Relaxed crystal structures

PrN (Fm-3m), relaxed in r2SCAN+rVV10:
{"group": "Fm-3m", "cell": {"a": 5.2}, "sites": [["Pr", "4a", 0, 0, 0], ["N", "4b", 0.5, 0.5, 0.5]]}

Re3N (P-6m2), relaxed in r2SCAN+rVV10:
{"group": "P-6m2", "cell": {"a": 2.806, "c": 7.12}, "sites": [["Re", "1a", 0, 0, 0], ["Re", "2h", "1/3", "2/3", 0.3014], ["N", "1b", 0, 0, 0.5]]}

SrN2 (I4/mmm), relaxed in LDA:
{"group": "I4/mmm", "cell": {"a": 3.715, "c": 6.156}, "sites": [["Sr", "2a", 0, 0, 0], ["N", "4e", 0, 0, 0.3997]]}
